Relaxed crystal structures

NbFeH3 (Cmcm), relaxed in r2SCAN:
{"group": "Cmcm", "cell": {"a": 3.46, "b": 9.987, "c": 4.238}, "sites": [["Nb", "4c", 0, 0.1291, 0.25], ["Fe", "4c", 0, 0.4268, 0.25], ["H", "4c", 0, 0.9217, 0.25], ["H", "8f", 0, 0.3069, 0.5128]]}

NbMnH (P4/nmm), relaxed in r2SCAN:
{"group": "P4/nmm", "origin": 2, "cell": {"a": 3.431, "c": 6.152}, "sites": [["Nb", "2c", 0.25, 0.25, 0.1495], ["Mn", "2c", 0.25, 0.25, 0.608], ["H", "2a", 0.75, 0.25, 0]]}

NbMnH3 (Cmcm), relaxed in r2SCAN:
{"group": "Cmcm", "cell": {"a": 3.465, "b": 9.988, "c": 4.373}, "sites": [["Nb", "4c", 0, 0.1388, 0.25], ["Mn", "4c", 0, 0.4352, 0.25], ["H", "4c", 0, 0.9315, 0.25], ["H", "8f", 0, 0.3099, 0.5111]]}

LaFeH3 (Pm-3m), relaxed in r2SCAN:
{"group": "Pm-3m", "cell": {"a": 3.717}, "sites": [["La", "1a", 0, 0, 0], ["Fe", "1b", 0.5, 0.5, 0.5], ["H", "3c", 0, 0.5, 0.5]]}

Mn2FeH5 (I4mm), relaxed in r2SCAN:
{"group": "I4mm", "cell": {"a": 4.454, "c": 6.019}, "sites": [["Mn", "4b", 0, 0.5, 0.255], ["Fe", "2a", 0, 0, 0.016], ["H", "8c", 0.2481, 0.2481, 1.0103], ["H", "2a", 0, 0, 0.2709]]}

FeH2 (I4/mmm), relaxed in r2SCAN:
{"group": "I4/mmm", "cell": {"a": 4.435, "c": 5.683}, "sites": [["Fe", "2a", 0, 0, 0], ["Fe", "4d", 0, 0.5, 0.25], ["H", "4e", 0, 0, 0.2667], ["H", "8h", 0.2486, 0.2486, 0]]}

Mn4FeH (I4/m), relaxed in r2SCAN:
{"group": "I4/m", "cell": {"a": 6.41, "c": 3.354}, "sites": [["Mn", "8h", 0.2014, 0.3983, 0], ["Fe", "2a", 0, 0, 0], ["H", "2b", 0, 0, 0.5]]}

Mn8FeH (I4/mmm), relaxed in r2SCAN:
{"group": "I4/mmm", "cell": {"a": 8.155, "c": 3.827}, "sites": [["Mn", "8h", 0.3326, 0.3326, 0], ["Mn", "8i", 0.3314, 0, 0], ["Fe", "2a", 0, 0, 0], ["H", "2b", 0, 0, 0.5]]}

Mn4FeH3 (C2/m), relaxed in r2SCAN:
{"group": "C2/m", "cell": {"a": 8.625, "b": 3.883, "c": 5.973, "beta": 132.37}, "sites": [["Mn", "4i", 0.2081, 0, 0.5929], ["Mn", "4i", 0.3861, 0, 0.1682], ["Fe", "2a", 0, 0, 0], ["H", "2b", 0, 0.5, 0], ["H", "4h", 0, 0.2538, 0.5]]}

Mn3FeH (P4/mmm), relaxed in r2SCAN:
{"group": "P4/mmm", "cell": {"a": 2.758, "c": 7.386}, "sites": [["Fe", "1a", 0, 0, 0], ["H", "1c", 0.5, 0.5, 0], ["Mn", "2h", 0.5, 0.5, 0.2513], ["Mn", "1b", 0, 0, 0.5]]}

Mn4FeH (I4/mmm), relaxed in r2SCAN:
{"group": "I4/mmm", "cell": {"a": 2.713, "c": 18.917}, "sites": [["Fe", "2a", 0, 0, 0], ["H", "2b", 0, 0, 0.5], ["Mn", "4e", 0, 0, 0.3975], ["Mn", "4e", 0, 0, 0.2003]]}
